Relaxed structures: monolayer arsenene on Ir(100)

The learned potential PET-MAD placed the sheet on the contact. DFT then relaxed the sheet and the contact's outer planes.

The sheet on a slab of the contact (As20Ir75), relaxed in r2SCAN+rVV10:
95
Lattice="0 6.1651 0 -17.7971 0 0 0 0 25.3707" pbc="T T F"
Ir -11.865 0 7.028
Ir -5.932 0 7.028
Ir 0 0 7.028
Ir -15.424 1.233 7.028
Ir -9.492 1.233 7.028
Ir -3.559 1.233 7.028
Ir -13.051 2.466 7.028
Ir -7.119 2.466 7.028
Ir -1.187 2.466 7.028
Ir -16.611 3.699 7.028
Ir -10.678 3.699 7.028
Ir -4.746 3.699 7.028
Ir -14.238 4.932 7.028
Ir -8.305 4.932 7.028
Ir -2.373 4.932 7.028
Ir -13.644 0.617 8.844
Ir -7.712 0.617 8.844
Ir -1.78 0.617 8.844
Ir -17.204 1.849 8.844
Ir -11.271 1.849 8.844
Ir -5.339 1.849 8.844
Ir -14.831 3.083 8.844
Ir -8.899 3.083 8.844
Ir -2.966 3.083 8.844
Ir -12.458 4.316 8.844
Ir -6.526 4.316 8.844
Ir -0.593 4.316 8.844
Ir -16.017 5.549 8.844
Ir -10.085 5.549 8.844
Ir -4.153 5.549 8.844
Ir -11.865 0 10.793
Ir -5.932 0 10.793
Ir 0 0 10.793
Ir -15.424 1.233 10.793
Ir -9.492 1.233 10.793
Ir -3.559 1.233 10.793
Ir -13.051 2.466 10.793
Ir -7.119 2.466 10.793
Ir -1.187 2.466 10.793
Ir -16.611 3.699 10.793
Ir -10.678 3.699 10.793
Ir -4.746 3.699 10.793
Ir -14.238 4.932 10.793
Ir -8.305 4.932 10.793
Ir -2.373 4.932 10.793
Ir -13.644 0.617 12.723
Ir -7.712 0.617 12.723
Ir -1.78 0.617 12.723
Ir -17.204 1.849 12.723
Ir -11.271 1.849 12.723
Ir -5.339 1.849 12.723
Ir -14.831 3.083 12.723
Ir -8.899 3.083 12.723
Ir -2.966 3.083 12.723
Ir -12.458 4.316 12.723
Ir -6.526 4.316 12.723
Ir -0.593 4.316 12.723
Ir -16.017 5.549 12.723
Ir -10.085 5.549 12.723
Ir -4.153 5.549 12.723
Ir -11.857 0.014 14.568
Ir -5.95 0.011 14.597
Ir -0.013 0.002 14.584
Ir -15.422 1.233 14.61
Ir -9.482 1.23 14.594
Ir -3.563 1.224 14.582
Ir -13.029 2.463 14.585
Ir -7.121 2.467 14.557
Ir -1.192 2.468 14.567
Ir -16.613 3.705 14.585
Ir -10.672 3.712 14.605
Ir -4.753 3.693 14.612
Ir -14.228 4.932 14.604
Ir -8.305 4.925 14.554
Ir -2.374 4.929 14.566
As -6.585 4.327 16.346
As -4.917 1.104 16.671
As -12.198 1.202 16.732
As -1.357 1.241 16.687
As -3.239 4.256 16.746
As -17.399 4.28 16.813
As -8.714 1.16 16.857
As -10.446 4.195 16.929
As -13.971 4.307 16.913
As -15.725 1.184 16.971
As -6.751 2.235 17.909
As -8.51 5.198 18.047
As -1.446 5.328 18.121
As -3.155 2.243 18.157
As -4.94 5.318 18.164
As -10.482 2.135 18.276
As -17.517 2.243 18.272
As -13.939 2.222 18.257
As -15.739 5.298 18.331
As -12.192 5.309 18.259

The sheet on a slab of the contact (As20Ir90), relaxed in r2SCAN+rVV10:
110
Lattice="0 6.1651 0 -17.7971 0 0 0 0 27.3038" pbc="T T F"
Ir -13.644 0.617 7.038
Ir -7.712 0.617 7.038
Ir -1.78 0.617 7.038
Ir -17.204 1.849 7.038
Ir -11.271 1.849 7.038
Ir -5.339 1.849 7.038
Ir -14.831 3.083 7.038
Ir -8.899 3.083 7.038
Ir -2.966 3.083 7.038
Ir -12.458 4.316 7.038
Ir -6.526 4.316 7.038
Ir -0.593 4.316 7.038
Ir -16.017 5.549 7.038
Ir -10.085 5.549 7.038
Ir -4.153 5.549 7.038
Ir -11.865 0 8.857
Ir -5.932 0 8.857
Ir 0 0 8.857
Ir -15.424 1.233 8.857
Ir -9.492 1.233 8.857
Ir -3.559 1.233 8.857
Ir -13.051 2.466 8.857
Ir -7.119 2.466 8.857
Ir -1.187 2.466 8.857
Ir -16.611 3.699 8.857
Ir -10.678 3.699 8.857
Ir -4.746 3.699 8.857
Ir -14.238 4.932 8.857
Ir -8.305 4.932 8.857
Ir -2.373 4.932 8.857
Ir -13.644 0.617 10.793
Ir -7.712 0.617 10.793
Ir -1.78 0.617 10.793
Ir -17.204 1.849 10.793
Ir -11.271 1.849 10.793
Ir -5.339 1.849 10.793
Ir -14.831 3.083 10.793
Ir -8.899 3.083 10.793
Ir -2.966 3.083 10.793
Ir -12.458 4.316 10.793
Ir -6.526 4.316 10.793
Ir -0.593 4.316 10.793
Ir -16.017 5.549 10.793
Ir -10.085 5.549 10.793
Ir -4.153 5.549 10.793
Ir -11.865 0 12.725
Ir -5.932 0 12.725
Ir 0 0 12.725
Ir -15.424 1.233 12.725
Ir -9.492 1.233 12.725
Ir -3.559 1.233 12.725
Ir -13.051 2.466 12.725
Ir -7.119 2.466 12.725
Ir -1.187 2.466 12.725
Ir -16.611 3.699 12.725
Ir -10.678 3.699 12.725
Ir -4.746 3.699 12.725
Ir -14.238 4.932 12.725
Ir -8.305 4.932 12.725
Ir -2.373 4.932 12.725
Ir -13.644 0.617 14.646
Ir -7.712 0.617 14.646
Ir -1.78 0.617 14.646
Ir -17.204 1.849 14.646
Ir -11.271 1.849 14.646
Ir -5.339 1.849 14.646
Ir -14.831 3.083 14.646
Ir -8.899 3.083 14.646
Ir -2.966 3.083 14.646
Ir -12.458 4.316 14.646
Ir -6.526 4.316 14.646
Ir -0.593 4.316 14.646
Ir -16.017 5.549 14.646
Ir -10.085 5.549 14.646
Ir -4.153 5.549 14.646
Ir -5.933 0 16.5
Ir -0.007 0.006 16.493
Ir -15.425 1.238 16.51
Ir -9.484 1.244 16.53
Ir -3.566 1.228 16.537
Ir -13.04 2.466 16.532
Ir -7.118 2.46 16.489
Ir -1.187 2.463 16.491
Ir -16.625 3.703 16.521
Ir -10.668 3.713 16.497
Ir -4.762 3.717 16.517
Ir -14.237 4.929 16.537
Ir -8.297 4.929 16.517
Ir -2.376 4.921 16.507
Ir -11.843 6.163 16.515
As -5.374 1.889 18.243
As -3.71 4.802 18.59
As -0.174 4.954 18.613
As -16.222 1.836 18.726
As -2.052 1.798 18.672
As -11.034 4.91 18.654
As -12.802 1.851 18.842
As -7.568 4.854 18.779
As -9.283 1.729 18.853
As -14.55 4.896 18.895
As -5.58 5.941 19.761
As -7.342 2.728 19.954
As -0.263 2.881 20.048
As -3.738 2.864 20.098
As -1.966 5.96 20.093
As -11.024 2.85 20.185
As -9.324 5.838 20.205
As -12.768 5.932 20.185
As -16.337 5.962 20.194
As -14.57 2.847 20.256
